Relaxed structures from a DFT study of As on S's site in free-standing monolayer 1T-HfS2

They can include metastable forms and reference structures, such as a clean host or a free molecule. Learned potentials proposed many of the starting structures, and made any amorphous part.

A slab (AsHf36S71, charge -1), relaxed in HSE06:
108
Lattice="21.8967 0 0 -10.9484 18.9631 0 0 0 19" pbc="T T F"
S 5.466 1.04 7.94
S 9.121 1.042 7.915
S 12.775 1.042 7.912
S 16.433 1.041 7.933
S 7.297 4.206 7.901
S 10.949 4.206 7.892
S 14.601 4.207 7.899
S -1.809 7.373 7.933
S 1.811 7.373 7.931
S 5.468 7.375 7.897
S 9.122 7.373 7.879
S 12.776 7.374 7.88
S 16.431 7.377 7.9
S -3.639 10.54 7.914
S 0.001 10.537 7.925
S 3.641 10.539 7.909
S 7.294 10.539 7.89
S 10.95 10.539 7.881
S 14.606 10.54 7.895
S -5.466 13.704 7.919
S -1.822 13.698 7.925
S 1.822 13.698 7.921
S 5.468 13.703 7.911
S 9.121 13.702 7.901
S 12.78 13.703 7.905
S -7.291 16.87 7.942
S -3.649 16.855 7.933
S 0 16.852 7.924
S 3.649 16.855 7.926
S 7.295 16.869 7.935
S 1.82 1.056 8.016
S 20.081 1.057 8.013
S 0.002 4.205 8.011
S 3.623 4.196 7.956
S 18.278 4.197 7.955
S 10.951 16.888 7.961
Hf 5.447 3.162 9.347
Hf 9.116 3.16 9.333
Hf 12.781 3.16 9.331
Hf 16.449 3.162 9.342
Hf -3.636 6.298 9.342
Hf 3.639 6.297 9.341
Hf 7.294 6.317 9.316
Hf 10.949 6.319 9.31
Hf 14.605 6.318 9.317
Hf -5.469 9.476 9.334
Hf 5.471 9.475 9.329
Hf 9.122 9.483 9.31
Hf 12.776 9.483 9.312
Hf -7.301 12.649 9.338
Hf 3.654 12.64 9.349
Hf 7.303 12.649 9.331
Hf 10.949 12.649 9.321
Hf 9.14 15.826 9.347
Hf 3.636 0.008 9.41
Hf 7.293 0.005 9.369
Hf 10.949 0.003 9.353
Hf 14.605 0.004 9.361
Hf 18.261 0.008 9.402
Hf 0.002 6.307 9.4
Hf -1.824 9.474 9.362
Hf 1.828 9.473 9.36
Hf -3.651 12.641 9.355
Hf 0.001 12.639 9.358
Hf -9.138 15.825 9.351
Hf -5.481 15.806 9.371
Hf -1.827 15.804 9.362
Hf 1.828 15.804 9.358
Hf 5.483 15.805 9.362
Hf 0 0.058 9.51
Hf -1.776 3.133 9.507
Hf 1.775 3.133 9.508
S 10.948 8.428 10.743
S 3.715 2.099 10.846
S 7.316 2.117 10.781
S 10.95 2.116 10.77
S 14.584 2.115 10.777
S 18.183 2.097 10.842
S -1.847 5.329 10.841
S 1.85 5.33 10.841
S 5.492 5.279 10.774
S 9.129 5.277 10.754
S 12.769 5.276 10.753
S 16.407 5.277 10.773
S -3.662 8.436 10.778
S 3.665 8.438 10.775
S 7.308 8.428 10.752
S 14.59 8.427 10.755
S 0.002 8.454 10.805
S -5.479 11.583 10.774
S -1.826 11.593 10.791
S 1.831 11.593 10.788
S 5.482 11.584 10.768
S 9.128 11.58 10.754
S 12.768 11.579 10.757
S -7.298 14.731 10.785
S -3.644 14.742 10.795
S 0.003 14.748 10.792
S 3.648 14.742 10.788
S 7.298 14.731 10.778
S 10.948 14.728 10.779
S -9.083 17.859 10.849
S -5.45 17.897 10.814
S -1.816 17.91 10.793
S 1.821 17.91 10.79
S 5.452 17.896 10.806
S 9.082 17.859 10.845
As 0.001 2.109 11.121

A slab (AsHf36S71, charge +2, net moment 1 μB), relaxed in rev-vdW-DF2:
108
Lattice="21.7761 0 0 -10.888 18.8586 0 0 0 19" pbc="T T F"
S 1.896 1.074 7.731
S 19.913 1.113 7.788
S 10.915 16.583 7.82
S 5.553 1.097 7.918
S 3.729 4.246 7.941
S 17.989 4.301 7.937
S 7.246 16.722 7.936
S 16.275 1.1 7.992
S 0 4.151 7.957
S -7.274 16.714 7.987
S -3.618 16.746 8.032
S 3.614 16.756 8.017
S 9.109 1.079 8.062
S 12.692 1.088 8.076
S 7.333 4.245 8.079
S 14.492 4.238 8.142
S -1.852 7.334 8.089
S 1.835 7.32 8.066
S 5.468 7.329 8.128
S 3.644 10.448 8.105
S -3.661 10.459 8.148
S -0.005 10.457 8.092
S 9.091 13.545 8.082
S 12.704 13.546 8.112
S -5.471 13.577 8.124
S -1.824 13.594 8.086
S 1.812 13.594 8.072
S 5.451 13.575 8.06
S 0.001 16.763 8.056
S 10.91 4.235 8.152
S 9.103 7.349 8.192
S 12.702 7.356 8.227
S 16.296 7.354 8.178
S 7.282 10.442 8.15
S 10.904 10.462 8.211
S 14.497 10.476 8.213
Hf 10.876 18.781 8.894
Hf 19.748 3.255 9.14
Hf 3.73 0.032 9.213
Hf 1.945 3.158 9.197
Hf 7.228 18.839 9.32
Hf 5.518 3.161 9.436
Hf 12.688 15.622 9.397
Hf 5.43 15.701 9.44
Hf 9.051 15.696 9.412
Hf 16.251 3.131 9.545
Hf 0.002 6.273 9.456
Hf 3.65 6.309 9.549
Hf -1.803 9.434 9.547
Hf 1.811 9.419 9.533
Hf 0.005 12.566 9.539
Hf 3.623 12.561 9.529
Hf 7.248 12.567 9.548
Hf -5.424 15.716 9.486
Hf -1.804 15.706 9.5
Hf 1.812 15.701 9.497
Hf 0.016 18.849 9.511
Hf 3.619 18.839 9.458
Hf -3.58 18.85 9.465
Hf 9.096 3.145 9.564
Hf 12.68 3.145 9.588
Hf 7.277 6.297 9.611
Hf -3.66 6.351 9.596
Hf 5.45 9.434 9.583
Hf 16.32 9.446 9.642
Hf 10.86 12.544 9.637
Hf -3.617 12.575 9.56
Hf 10.893 6.294 9.668
Hf 14.502 6.295 9.668
Hf 9.071 9.42 9.655
Hf 12.698 9.43 9.7
Hf -7.24 12.564 9.659
S 9.181 17.919 10.657
S 3.618 2.063 10.765
S 18.276 2.087 10.776
S -1.792 5.079 10.843
S 1.786 5.063 10.842
S -5.507 17.872 10.836
S -9.168 18.112 10.752
S 7.232 2.074 10.937
S 3.653 14.686 10.937
S 7.279 14.728 10.915
S 10.887 14.774 10.926
S -1.826 17.811 10.945
S 1.839 17.804 10.942
S 5.51 17.831 10.856
S 14.544 2.048 10.987
S 10.888 2.063 11.009
S 5.422 5.18 10.97
S 16.366 5.193 11.027
S 0.007 8.306 10.962
S 3.606 8.343 11.006
S -1.802 11.518 11
S 1.816 11.508 10.982
S 5.434 11.537 11.006
S -3.64 14.704 10.967
S 0.005 14.674 10.962
S -7.306 14.771 10.957
S 9.057 5.207 11.061
S 12.707 5.205 11.091
S -3.595 8.368 11.052
S 7.234 8.376 11.068
S 10.874 8.382 11.126
S 14.537 8.383 11.119
S -5.419 11.552 11.075
S 9.045 11.561 11.066
S 12.694 11.568 11.101
As 0.625 1.266 11.269

A slab (AsHf36S71, charge +1), relaxed in rev-vdW-DF2:
108
Lattice="21.7761 0 0 -10.888 18.8586 0 0 0 19" pbc="T T F"
S 1.906 1.105 7.819
S 19.864 1.14 7.872
S 7.222 16.743 7.935
S 10.936 16.671 7.895
S 5.495 1.073 8.006
S 16.276 1.101 8.048
S 7.358 4.243 8.045
S 3.716 4.254 7.968
S 9.101 13.549 8.043
S 5.427 13.591 8.026
S 3.587 16.768 8.035
S 9.078 1.059 8.094
S 12.68 1.08 8.1
S -0.014 4.189 8.056
S 10.936 4.223 8.139
S 18.115 4.231 8.122
S 1.806 7.341 8.082
S 5.475 7.354 8.066
S 9.135 7.356 8.126
S -0.026 10.469 8.135
S 3.621 10.466 8.081
S 7.287 10.451 8.087
S 12.731 13.516 8.084
S -1.844 13.614 8.143
S 1.782 13.608 8.089
S -7.297 16.792 8.117
S -3.654 16.762 8.118
S -0.032 16.768 8.1
S 14.536 4.226 8.181
S -1.847 7.325 8.182
S 16.352 7.328 8.241
S 12.747 7.35 8.217
S -3.65 10.465 8.21
S 10.936 10.466 8.172
S 14.534 10.474 8.238
S -5.468 13.604 8.192
Hf 21.737 0.024 9.025
Hf 1.881 3.172 9.336
Hf 3.651 0.104 9.418
Hf 5.471 3.181 9.414
Hf 19.88 3.156 9.415
Hf 12.678 15.544 9.356
Hf 5.422 15.703 9.435
Hf 9.046 15.726 9.387
Hf 7.229 18.825 9.4
Hf 7.274 0.03 9.548
Hf 9.077 3.157 9.55
Hf 0.032 6.282 9.546
Hf 3.669 6.309 9.503
Hf 7.282 6.295 9.53
Hf 1.822 9.428 9.547
Hf 5.454 9.442 9.528
Hf 3.619 12.568 9.516
Hf 7.247 12.582 9.48
Hf 1.798 15.714 9.521
Hf 3.617 18.849 9.495
Hf 10.89 0.007 9.55
Hf 12.691 3.144 9.597
Hf 16.299 3.116 9.61
Hf 10.907 6.289 9.623
Hf -1.797 9.43 9.618
Hf 9.07 9.413 9.584
Hf 10.837 12.528 9.609
Hf -3.62 12.587 9.621
Hf -0.003 12.576 9.578
Hf -5.458 15.748 9.578
Hf -1.829 15.729 9.57
Hf -3.618 6.298 9.696
Hf 14.525 6.276 9.688
Hf -5.434 9.418 9.689
Hf 12.708 9.422 9.688
Hf -7.222 12.541 9.699
S 9.114 17.841 10.712
S 18.222 2.027 10.919
S 3.711 2.168 10.861
S 1.85 5.168 10.91
S 5.46 5.241 10.939
S 3.649 14.681 10.937
S 7.27 14.703 10.882
S 10.886 14.762 10.902
S 5.472 17.797 10.892
S 14.529 2.045 11.022
S 7.252 2.126 10.958
S 10.887 2.088 11.017
S -1.742 5.106 11.002
S 9.06 5.24 11.018
S 0.037 8.348 11.022
S 3.645 8.369 10.977
S 7.25 8.389 11.002
S 1.831 11.524 10.996
S 5.448 11.542 10.959
S 9.032 11.556 11.016
S -3.654 14.709 11.04
S 0.002 14.684 11.004
S -7.358 14.756 10.995
S -1.832 17.832 11.004
S 1.823 17.806 10.973
S -5.52 17.884 10.952
S -9.331 18.49 10.962
S 12.696 5.216 11.089
S 16.356 5.189 11.099
S -3.589 8.371 11.122
S 10.864 8.384 11.082
S 14.527 8.379 11.137
S -5.426 11.545 11.126
S -1.799 11.533 11.057
S 12.672 11.557 11.092
As 0.387 1.709 11.181

A slab (AsHf36S71, net moment 1 μB), relaxed in rev-vdW-DF2:
108
Lattice="21.7761 0 0 -10.888 18.8586 0 0 0 19" pbc="T T F"
S 1.817 1.045 7.918
S 5.446 1.05 7.928
S 19.942 1.041 7.917
S 9.072 1.05 7.941
S 12.7 1.052 7.944
S 16.324 1.051 7.94
S -0.005 4.202 7.918
S 3.65 4.205 7.906
S 7.271 4.192 7.93
S 10.897 4.193 7.949
S 1.813 7.343 7.915
S 5.46 7.344 7.919
S 9.09 7.335 7.939
S -0.007 10.478 7.937
S 3.63 10.48 7.925
S 7.269 10.477 7.932
S -1.823 13.62 7.944
S 1.809 13.62 7.934
S 5.442 13.617 7.928
S 9.079 13.609 7.937
S -7.268 16.758 7.946
S -3.636 16.763 7.943
S -0.007 16.765 7.939
S 3.623 16.763 7.934
S 7.25 16.756 7.923
S 10.886 16.752 7.93
S 14.527 4.195 7.961
S 18.157 4.184 7.957
S -1.826 7.332 7.951
S 12.719 7.333 7.965
S 16.342 7.324 7.972
S -3.636 10.474 7.958
S 10.903 10.477 7.952
S 14.524 10.476 7.967
S -5.451 13.619 7.957
S 12.706 13.624 7.958
Hf 1.809 3.15 9.35
Hf 3.627 0.01 9.372
Hf 7.256 0.005 9.389
Hf 10.887 0 9.39
Hf 21.76 0.016 9.36
Hf -1.786 3.118 9.384
Hf 9.072 3.146 9.392
Hf 12.707 3.14 9.401
Hf 16.343 3.131 9.405
Hf 5.437 3.154 9.37
Hf -3.616 6.276 9.419
Hf 0.015 6.286 9.377
Hf 3.629 6.282 9.355
Hf 7.261 6.291 9.375
Hf 10.892 6.286 9.401
Hf 14.524 6.28 9.425
Hf -5.439 9.426 9.419
Hf -1.808 9.427 9.396
Hf 1.821 9.43 9.378
Hf 5.445 9.428 9.373
Hf 9.074 9.431 9.387
Hf 12.704 9.428 9.415
Hf -7.261 12.575 9.415
Hf -3.629 12.574 9.401
Hf 0 12.572 9.387
Hf 3.631 12.571 9.381
Hf 7.259 12.575 9.38
Hf 10.882 12.574 9.401
Hf -5.448 15.722 9.399
Hf -1.818 15.717 9.392
Hf 1.813 15.714 9.384
Hf 5.443 15.711 9.379
Hf 9.069 15.725 9.375
Hf 12.691 15.723 9.403
Hf 7.257 18.85 9.383
Hf 3.629 18.855 9.388
S 3.626 2.101 10.82
S 7.251 2.102 10.832
S 10.886 2.093 10.843
S 14.519 2.086 10.847
S 18.159 2.08 10.84
S -1.781 5.211 10.846
S 5.444 5.245 10.818
S 9.07 5.241 10.838
S 1.831 5.26 10.814
S 0.011 8.38 10.832
S 3.635 8.383 10.818
S 7.258 8.382 10.83
S -1.811 11.526 10.844
S 1.816 11.523 10.83
S 5.443 11.523 10.826
S 9.068 11.524 10.841
S -3.631 14.673 10.846
S -0.001 14.668 10.836
S 3.627 14.665 10.83
S 7.253 14.664 10.828
S 10.878 14.674 10.842
S -9.088 17.844 10.834
S -5.451 17.822 10.835
S -1.819 17.814 10.839
S 1.811 17.807 10.837
S 5.44 17.802 10.832
S 9.057 17.797 10.823
S 12.702 5.232 10.858
S 16.344 5.226 10.863
S -3.615 8.376 10.86
S 10.885 8.381 10.851
S 14.523 8.381 10.867
S -5.44 11.528 10.86
S 12.7 11.528 10.858
S -7.265 14.681 10.854
As 0.05 2.089 11.094

A slab (AsHf36S71, charge -1), relaxed in rev-vdW-DF2:
108
Lattice="21.7761 0 0 -10.888 18.8586 0 0 0 19" pbc="T T F"
S 5.43 1.037 7.916
S 9.068 1.038 7.886
S 12.707 1.039 7.886
S 16.346 1.037 7.916
S 3.595 4.17 7.941
S 7.251 4.182 7.882
S 10.888 4.183 7.869
S 14.525 4.182 7.881
S 18.181 4.17 7.94
S -1.8 7.326 7.914
S 1.799 7.326 7.914
S 5.432 7.33 7.881
S 9.069 7.331 7.859
S 12.706 7.331 7.859
S 16.342 7.331 7.88
S -3.62 10.477 7.884
S 0 10.474 7.896
S 3.62 10.477 7.885
S 7.252 10.481 7.87
S 10.888 10.482 7.86
S 14.523 10.481 7.87
S -5.439 13.628 7.886
S -1.813 13.621 7.888
S 1.813 13.621 7.888
S 5.439 13.628 7.886
S 9.07 13.63 7.882
S 12.706 13.63 7.882
S -7.257 16.78 7.917
S -3.632 16.764 7.899
S 0 16.761 7.889
S 3.632 16.764 7.899
S 7.257 16.78 7.916
S 10.889 16.801 7.941
S 1.804 1.052 8
S 19.971 1.053 8
S 0 4.178 7.999
Hf 10.888 0.002 9.336
Hf 5.414 3.142 9.345
Hf 9.063 3.141 9.324
Hf 12.71 3.141 9.324
Hf 16.358 3.145 9.343
Hf 3.618 6.26 9.345
Hf 7.252 6.282 9.314
Hf 10.887 6.283 9.304
Hf 14.523 6.283 9.314
Hf 18.159 6.261 9.343
Hf -5.439 9.423 9.323
Hf 5.439 9.423 9.324
Hf 9.07 9.431 9.305
Hf 12.705 9.432 9.305
Hf -7.262 12.581 9.326
Hf -3.632 12.57 9.336
Hf 0 12.568 9.339
Hf 3.632 12.571 9.337
Hf 7.262 12.582 9.325
Hf 10.887 12.58 9.317
Hf -1.817 15.716 9.34
Hf 1.818 15.716 9.34
Hf 9.09 15.741 9.344
Hf 12.686 15.739 9.344
Hf 3.616 0.007 9.403
Hf 7.252 0.004 9.356
Hf 14.525 0.004 9.355
Hf 18.161 0.009 9.402
Hf 0.001 6.272 9.4
Hf -1.816 9.42 9.352
Hf 1.816 9.42 9.351
Hf -5.452 15.718 9.356
Hf 5.453 15.718 9.355
Hf 0.001 0.055 9.514
Hf -1.773 3.118 9.512
Hf 1.768 3.118 9.51
S 7.276 2.1 10.789
S 10.888 2.099 10.775
S 14.5 2.101 10.789
S 5.459 5.248 10.79
S 9.078 5.244 10.764
S 12.698 5.245 10.764
S 16.316 5.248 10.789
S -3.643 8.393 10.787
S 0 8.41 10.815
S 3.642 8.393 10.788
S 7.266 8.382 10.764
S 10.888 8.381 10.753
S 14.51 8.382 10.764
S -5.447 11.521 10.775
S -1.817 11.531 10.79
S 1.817 11.531 10.79
S 5.447 11.521 10.775
S 9.076 11.517 10.765
S 12.699 11.516 10.765
S -7.255 14.65 10.79
S 7.255 14.65 10.79
S 10.888 14.65 10.791
S -3.623 14.661 10.792
S 0 14.667 10.788
S 3.624 14.661 10.791
S -5.419 17.796 10.818
S -1.806 17.808 10.792
S 1.806 17.808 10.791
S 5.419 17.796 10.817
S 3.693 2.083 10.863
S 18.082 2.084 10.862
S -1.837 5.3 10.861
S 1.835 5.299 10.862
S -9.032 17.761 10.863
S 9.031 17.76 10.863
As 0.001 2.095 11.141
